Relaxed crystal structures

Ag2SiS3 (Cmc21), relaxed in HSE06:
{"group": "Cmc2_1", "cell": {"a": 11.757, "b": 7.036, "c": 6.287}, "sites": [["Ag", "8b", 0.1539, 0.1422, 0], ["Si", "4a", 0, 0.3461, 0.4737], ["S", "4a", 0, 0.3706, 0.83], ["S", "8b", 0.1505, 0.206, 0.3981]]}
